Relaxed surfaces of AlTaGeO6 (P42nm)

Miller indices refer to the conventional cell with roughly a = 4.5 Å, c = 8.8 Å. A slab's termination, or an adsorbate's site, needn't be the most stable one. Unless it was free, the lattice is the bulk crystal's, which may come from another functional.

A (110) slab (8 Al, 8 Ge, 48 O and 8 Ta atoms), relaxed in r2SCAN:
72
Lattice="6.3916 0 0 0 8.7794 0 0 0 27.0584" pbc="T T F"
O 0 0.023 7.347
O 0 5.769 7.378
O 0 2.875 7.492
Ta 0 7.263 8.406
Ge 0 1.444 8.496
Al 0 4.337 8.524
O 1.991 1.398 8.584
O 4.4 1.398 8.584
O 1.994 4.464 8.576
O 4.398 4.464 8.576
O 2.033 7.3 8.637
O 4.359 7.3 8.637
Ta 3.196 2.896 8.87
Ge 3.196 5.878 8.933
Al 3.196 8.746 8.946
O 0 0.108 9.874
O 0 2.976 9.929
O 0 5.823 9.924
O 3.196 0.069 10.742
O 3.196 2.942 10.715
O 3.196 5.826 10.724
Al 0 0.01 11.712
Ge 0 5.88 11.738
Ta 0 2.937 11.824
O 1.298 1.454 11.91
O 5.093 1.454 11.91
O 1.278 4.46 11.925
O 5.114 4.46 11.925
O 1.214 7.33 11.883
O 5.178 7.33 11.883
Ge 3.196 1.467 12.036
Al 3.196 4.408 12.027
Ta 3.196 7.319 12.105
O 3.196 2.93 13.14
O 3.196 0.069 13.282
O 3.196 5.83 13.284
O 0 0.069 13.777
O 0 5.83 13.774
O 0 2.93 13.918
Ge 0 1.467 15.023
Al 0 4.408 15.031
Ta 0 7.319 14.953
O 1.897 1.454 15.149
O 4.494 1.454 15.149
O 1.918 4.46 15.134
O 4.473 4.46 15.134
Ta 3.196 2.937 15.234
O 1.982 7.33 15.176
O 4.409 7.33 15.176
Al 3.196 0.01 15.347
Ge 3.196 5.88 15.32
O 0 0.069 16.316
O 0 2.942 16.344
O 0 5.826 16.335
O 3.196 2.976 17.129
O 3.196 5.823 17.134
O 3.196 0.108 17.184
Ge 0 5.878 18.125
Al 0 8.746 18.112
Ta 0 2.896 18.189
O 1.163 7.3 18.421
O 5.229 7.3 18.421
O 1.205 1.398 18.474
O 5.187 1.398 18.474
Al 3.196 4.337 18.534
O 1.202 4.464 18.482
O 5.19 4.464 18.482
Ge 3.196 1.444 18.563
Ta 3.196 7.263 18.652
O 3.196 2.875 19.567
O 3.196 0.023 19.711
O 3.196 5.769 19.681

A (110) slab (8 Al, 8 Ge, 48 O and 8 Ta atoms), relaxed in r2SCAN:
72
Lattice="6.3916 0 0 0 8.7794 0 0 0 28.4713" pbc="T T F"
O 0 2.933 7.333
O 3.196 0.126 8.193
O 3.196 5.737 8.198
Ta 0 2.909 9.052
Ta 3.196 7.284 9.156
O 1.169 7.308 9.339
O 5.223 7.308 9.339
O 1.275 1.361 9.384
O 5.116 1.361 9.384
O 1.255 4.515 9.4
O 5.136 4.515 9.4
Ge 3.196 1.277 9.599
Al 3.196 4.56 9.579
Ge 0 5.871 9.665
Al 0 8.763 9.66
O 3.196 2.915 10.373
O 3.196 5.937 10.757
O 3.196 8.712 10.774
O 0 2.927 11.418
O 0 5.906 11.458
O 0 8.761 11.454
Ge 0 1.523 12.532
O 1.921 1.452 12.577
O 4.47 1.452 12.577
Al 0 4.35 12.572
O 1.936 4.436 12.558
O 4.455 4.436 12.558
Ge 3.196 5.869 12.587
Al 3.196 8.776 12.612
Ta 3.196 2.92 12.672
O 1.991 7.315 12.789
O 4.4 7.315 12.789
Ta 0 7.319 12.901
O 0 0.176 13.918
O 0 2.933 13.88
O 0 5.703 13.943
O 3.196 5.703 14.528
O 3.196 0.176 14.554
O 3.196 2.933 14.591
Ta 3.196 7.319 15.571
O 1.204 7.315 15.682
O 5.187 7.315 15.682
Ta 0 2.92 15.799
O 1.275 1.452 15.894
Ge 3.196 1.523 15.94
O 5.117 1.452 15.894
O 1.26 4.436 15.913
Al 3.196 4.35 15.9
O 5.132 4.436 15.913
Ge 0 5.869 15.884
Al 0 8.776 15.86
O 3.196 5.906 17.013
O 3.196 8.761 17.018
O 3.196 2.927 17.053
O 0 5.937 17.715
O 0 8.712 17.697
O 0 2.915 18.098
Ge 3.196 5.871 18.806
Al 3.196 8.763 18.811
Ge 0 1.277 18.872
Al 0 4.56 18.892
O 1.921 1.361 19.087
O 4.471 1.361 19.087
O 1.941 4.515 19.071
O 4.451 4.515 19.071
O 2.027 7.308 19.132
O 4.365 7.308 19.132
Ta 0 7.284 19.315
Ta 3.196 2.909 19.42
O 0 0.126 20.278
O 0 5.737 20.273
O 3.196 2.933 21.138

A (101) slab (6 Al, 6 Ge, 36 O and 6 Ta atoms), relaxed in r2SCAN with the first 18 atoms held:
54
Lattice="4.5195 0 0 0 9.8744 0 0 0 25.9201" pbc="T T F"
O 1.351 2.493 11.468
O 0.909 7.431 11.468
Al 2.26 0.792 11.615
Al 0 5.729 11.615
O 3.668 4.042 11.704
O 3.111 8.979 11.704
O 0.897 0.227 12.857
O 1.363 5.164 12.857
Ta 2.26 3.392 12.953
Ta 0 8.329 12.953
O 3.169 1.661 13.085
O 3.611 6.598 13.085
O 0.851 2.753 14.209
O 1.409 7.69 14.209
Ge 0 1.078 14.303
Ge 2.26 6.015 14.303
O 3.157 4.343 14.452
O 3.623 9.281 14.452
O 1.657 4.347 7.397
O 0.603 9.285 7.397
O 3.239 1.447 7.569
O 3.54 6.384 7.569
Al 2.327 2.833 7.994
Al 4.453 7.77 7.994
Ta 4.459 0.56 8.712
Ta 2.321 5.497 8.712
O 0.958 2.243 8.912
O 1.302 7.18 8.912
O 3.324 3.806 9.107
O 3.456 8.743 9.107
O 0.925 4.807 10.205
O 1.335 9.744 10.205
Ge 0.03 3.154 10.286
Ge 2.229 8.091 10.286
O 3.596 1.498 10.418
O 3.183 6.435 10.418
Al 4.473 3.673 15.521
Al 2.307 8.611 15.521
O 1.284 0.447 15.607
O 0.976 5.385 15.607
O 3.582 1.972 15.788
O 3.197 6.909 15.788
O 1.165 3.017 16.765
O 1.095 7.954 16.765
O 3.561 4.554 17.04
O 3.218 9.491 17.04
Ta 2.25 1.323 17.084
Ta 0.01 6.26 17.084
Ge 2.123 3.997 17.899
Ge 0.137 8.934 17.899
O 1.005 0.431 18.426
O 1.255 5.368 18.426
O 2.761 2.503 18.567
O 4.018 7.44 18.567

A (100) slab (6 Al, 6 Ge, 36 O and 6 Ta atoms), relaxed in r2SCAN:
54
Lattice="4.5195 0 0 0 8.7794 0 0 0 28.0168" pbc="T T F"
O 0.605 1.382 7.385
O 0.665 4.432 7.368
O 0.639 7.261 7.432
Ta 0.166 2.895 8.333
Ge 0.122 5.879 8.382
Al 0.123 8.704 8.394
O 3.52 4.482 9.128
O 3.505 1.438 9.184
O 3.593 7.34 9.212
O 1.407 2.937 9.741
O 1.35 0.054 9.765
O 1.34 5.824 9.764
Ge 2.33 1.466 10.6
Al 2.325 4.407 10.584
Ta 2.306 7.314 10.645
O 3.152 2.939 11.423
O 3.201 0.065 11.524
O 3.217 5.824 11.521
O 0.96 1.456 11.954
O 0.945 4.449 11.982
O 0.881 7.319 12.06
Ta 0.045 2.924 12.856
Ge 0.041 5.872 12.89
Al 0.04 8.777 12.893
O 3.69 7.316 13.74
O 3.642 1.445 13.769
O 3.654 4.455 13.764
O 1.383 5.835 14.248
O 1.395 0.065 14.253
O 1.43 2.926 14.277
Ge 2.3 1.482 15.127
Al 2.3 4.387 15.123
Ta 2.305 7.314 15.161
O 3.205 0.059 16.035
O 3.141 2.929 15.957
O 3.22 5.845 16.063
O 0.957 1.434 16.496
O 0.941 4.455 16.493
O 0.892 7.328 16.594
Al 0.065 0.017 17.432
Ta 0.046 2.924 17.372
Ge 0.07 5.856 17.417
O 3.599 1.434 18.253
O 3.609 4.444 18.252
O 3.667 7.327 18.276
O 1.333 2.95 18.805
O 1.245 5.828 18.833
O 1.26 0.092 18.889
Ge 2.382 1.489 19.635
Al 2.383 4.315 19.623
Ta 2.426 7.285 19.684
O 2.925 0.042 20.649
O 2.898 2.871 20.585
O 2.865 5.771 20.631

A (211) slab (12 Al, 12 Ge, 72 O and 12 Ta atoms), relaxed in r2SCAN with the first 48 atoms held:
108
Lattice="9.8744 0 0 4.1372 9.2203 0 0 0 28.4315" pbc="T T F"
O 6.631 5.224 11.709
O 6.111 0.437 11.875
Ge 5.215 2.091 11.922
Ge 12.22 6.701 11.922
O 4.364 3.791 11.994
O 7.867 8.209 12.117
O 9.302 4.02 12.401
O 12.804 8.425 12.502
Al 7.798 0.932 12.574
O 6.89 2.591 12.617
Al 4.929 5.542 12.574
O 10.549 7.011 12.776
O 1.953 2.864 13.103
Ta 7.529 4.375 13.23
O 5.612 7.24 13.182
Ta 4.661 8.985 13.23
O 9.499 1.505 13.294
O 3.242 5.882 13.359
O 4.562 1.722 13.679
O 8.179 6.155 13.845
Ge 10.152 3.198 13.891
Ge 7.283 7.809 13.891
O 2.296 0.289 13.964
O 5.798 4.706 14.086
O 7.233 0.517 14.37
Al 2.861 2.039 14.543
O 10.736 4.923 14.471
Al 9.867 6.649 14.543
O 8.959 8.309 14.587
O 8.481 3.509 14.746
O 4.021 8.582 15.073
Ta 5.461 0.873 15.199
O 3.543 3.737 15.152
Ta 2.592 5.483 15.199
O 1.174 2.379 15.329
O 11.568 7.223 15.264
O 6.631 7.439 15.649
O 6.111 2.652 15.814
Ge 5.215 4.306 15.861
O 4.364 6.006 15.934
Ge 12.22 8.916 15.861
O 3.73 1.204 16.056
O 9.302 6.235 16.34
O 8.667 1.42 16.441
Al 7.798 3.147 16.513
Al 4.929 7.757 16.513
O 6.89 4.806 16.556
O 6.412 0.006 16.715
O 5.653 7.379 7.172
O 6.273 2.864 7.799
O 3.062 6.715 8.191
O 7.128 0.241 8.507
O 9.297 1.929 8.538
Ta 4.887 6.967 8.653
Al 12.244 8.108 8.936
Ta 7.457 2.022 8.966
Al 5.124 3.519 8.956
O 5.762 5.174 9.079
O 3.431 3.59 9.345
O 4.052 8.731 9.296
O 8.173 4.051 9.752
O 8.621 8.809 9.825
O 6.518 7.356 9.954
Ge 9.952 1.154 10.067
Ge 7.259 5.646 10.061
O 5.854 2.484 10.223
O 10.751 2.772 10.441
O 11.414 7.564 10.421
O 8.996 6.124 10.531
Al 9.745 4.393 10.687
O 8.365 1.329 10.847
Al 7.049 9 10.759
Ta 2.691 3.411 11.048
O 3.951 6.297 11.147
Ta 9.613 7.972 11.092
O 3.485 1.55 11.205
O 11.442 5.012 11.163
O 1.215 0.271 11.315
Ta 10.359 1.895 17.2
O 11.766 4.956 17.2
Ta 7.516 6.516 17.231
O 1.569 0.23 17.299
O 9.56 3.693 17.303
O 13.138 8.167 17.324
Ge 3.271 0.849 17.747
O 4.67 3.925 17.653
Ge 10.106 5.478 17.716
O 8.148 8.35 17.926
O 2.299 2.435 18.013
O 5.744 6.889 18.012
O 7.137 2.76 18.178
Al 9.901 8.808 18.324
Al 3.027 4.084 18.382
O 10.666 7.068 18.52
O 8.512 5.67 18.605
O 4.818 1.23 18.683
O 9.603 1.646 19.083
O 3.271 5.752 19.125
O 7.238 0.102 19.318
Ge 7.918 1.754 19.402
Ta 5.458 3.17 19.424
Ge 4.941 6.31 19.49
Ta 12.316 7.566 19.66
O 3.724 3.357 19.938
O 5.928 4.994 19.99
O 4.342 7.753 20.23
O 6.787 2.378 20.615
O 11.601 7.212 21.178
